Relaxed structures from a DFT study of gaseous Ir(NMe2)3; name: tris(dimethylamido)iridium

They can include metastable forms and fragments. An ion may have rearranged or come apart. Learned potentials proposed many of the starting structures.

The neutral form of Ir(NMe2)3 (6 C, 18 H, 1 Ir and 3 N atoms, singlet), relaxed in ωB97X-D3(BJ):
28
pbc="F F F"
Ir 0 0 0
C 1.06 2.572 0.9
N 1.083 1.123 1.008
C 2.046 0.646 1.988
H 0.321 2.885 0.151
H 0.798 3.036 1.87
H 2.052 2.961 0.6
H 3.07 0.97 1.723
H 2.028 -0.451 2.035
H 1.816 1.046 2.994
C -2.89 0.257 0.365
N -1.674 -0.492 0.636
C -1.908 -1.667 1.46
H -2.665 1.132 -0.259
H -3.357 0.606 1.306
H -3.63 -0.372 -0.165
H -2.617 -2.36 0.967
H -0.965 -2.199 1.639
H -2.343 -1.382 2.437
C 1.336 -1.868 -1.811
N 0.591 -0.631 -1.644
C 0.356 0.059 -2.901
H 2.326 -1.673 -2.267
H 0.793 -2.569 -2.472
H 1.489 -2.353 -0.838
H -0.208 0.985 -2.727
H 1.313 0.317 -3.394
H -0.22 -0.578 -3.599

The cation of Ir(NMe2)3 (6 C, 18 H, 1 Ir and 3 N atoms, charge +1, doublet), relaxed in ωB97X-D3(BJ):
28
pbc="F F F"
Ir 0 0 0
C 1.04 2.568 0.864
N 1.08 1.118 1.002
C 2.033 0.61 1.981
H 0.298 2.86 0.105
H 0.763 3.039 1.822
H 2.026 2.952 0.552
H 3.059 0.915 1.715
H 1.995 -0.489 2.017
H 1.796 1.001 2.985
C -2.867 0.291 0.347
N -1.668 -0.485 0.634
C -1.874 -1.67 1.457
H -2.617 1.164 -0.277
H -3.325 0.652 1.283
H -3.605 -0.324 -0.194
H -2.572 -2.366 0.961
H -0.92 -2.192 1.621
H -2.292 -1.39 2.438
C 1.333 -1.878 -1.766
N 0.587 -0.633 -1.635
C 0.335 0.078 -2.882
H 2.325 -1.687 -2.21
H 0.788 -2.588 -2.411
H 1.477 -2.344 -0.779
H -0.231 1.002 -2.687
H 1.286 0.348 -3.37
H -0.251 -0.552 -3.572

The anion of Ir(NMe2)3 (6 C, 18 H, 1 Ir and 3 N atoms, charge -1, doublet), relaxed in ωB97X-D3(BJ):
28
pbc="F F F"
Ir 0.252 0.263 0.267
C 1.459 2.827 1.283
N 1.352 1.392 1.407
C 2.178 0.909 2.49
H 0.832 3.183 0.454
H 1.135 3.352 2.212
H 2.508 3.151 1.086
H 3.255 1.152 2.334
H 2.084 -0.182 2.58
H 1.89 1.362 3.467
C -2.694 0.27 0.016
N -1.553 -0.476 0.479
C -1.779 -1.896 0.396
H -2.507 1.35 0.125
H -3.608 0.016 0.601
H -2.944 0.08 -1.056
H -1.956 -2.252 -0.648
H -0.906 -2.441 0.787
H -2.671 -2.201 0.989
C 1.169 -1.836 -1.598
N 0.571 -0.529 -1.497
C -0.334 -0.276 -2.588
H 1.721 -1.954 -2.559
H 0.426 -2.669 -1.557
H 1.882 -1.988 -0.774
H -0.75 0.74 -2.505
H 0.182 -0.359 -3.572
H -1.194 -0.987 -2.619
